Crystal record: CaP2N4 (Cc)

The starting structure is a guess, made by putting other elements into another crystal's structure, and relaxing or resizing it with learned potentials.

Method
The DFT code relaxed the cell in r2SCAN, with the DFT code's soft PAW datasets, plane waves to 500 eV, Gaussian smearing of 0.02 eV. That geometry also served for the hybrid HSE06. A copy was also relaxed with PBEsol and the machine-learned potential PET-OMat-S.

Computing times, on virtual CPUs of a shared AMD EPYC server
Method | k-points | One run
r2SCAN | 5×5×6 | 93 s on 1 CPU
PBEsol | 5×5×6 | 48 s on 1 CPU
r2SCAN+D4 | 5×5×6 | 53 s on 1 CPU
HSE06 | 3×3×4 | 65 s on 1 CPU
DD-RSH-CAM | 3×3×4 | 90 s on 1 CPU
PET-OMat-S | n/a | under 1 s on 1 CPU
One run is the wall time to compute the 14-atom cell from scratch, at fixed geometry with those k-points, plus any analysis of its bands, orbitals and charges, which differs between methods. One run of DD-RSH-CAM leaves out the run for its permittivity.

The formation energy's elemental references include orthorhombic P.

Properties
Property | Method and value
Band gap (eV) | r2SCAN gives 4.08, HSE06 gives 5.00, PBEsol gives 3.57
Formation energy (eV/atom) | r2SCAN gives −0.966, PBEsol gives −0.920, PET-OMat-S gives −0.872
Volume per atom (Å³) | r2SCAN gives 11.65, PBEsol gives 11.58, PET-OMat-S gives 11.96
Mean static permittivity | r2SCAN gives 11.2, PBEsol gives 11.8
Bulk modulus (GPa) | PBEsol gives 113, PET-OMat-S gives 105
Harmonic-mean electron mass (m_e) | r2SCAN gives 0.916

In r2SCAN the gap is indirect; the valence edge is mainly N p.

Stability
At 0 K, r2SCAN finds no imaginary vibration at the zone centre.

Structure
data_CaP2N4
_symmetry_space_group_name_H-M 'Cc'
_symmetry_Int_Tables_number 9
_cell_length_a 6.896
_cell_length_b 11.502
_cell_length_c 5.325
_cell_angle_alpha 90
_cell_angle_beta 129.46
_cell_angle_gamma 90
loop_
_atom_site_label
_atom_site_fract_x
_atom_site_fract_y
_atom_site_fract_z
N1 0.4721 0.7367 0.4081
N2 0.3165 0.008 0.4754
N3 0.2328 0.5626 0.0944
N4 0.1035 0.656 0.434
P1 0.4914 0.0207 0.3675
P2 0.1918 0.6853 0.2125
Ca1 0.0013 0.1299 0.9988

P has 4 N at 1.61 to 1.67 Å.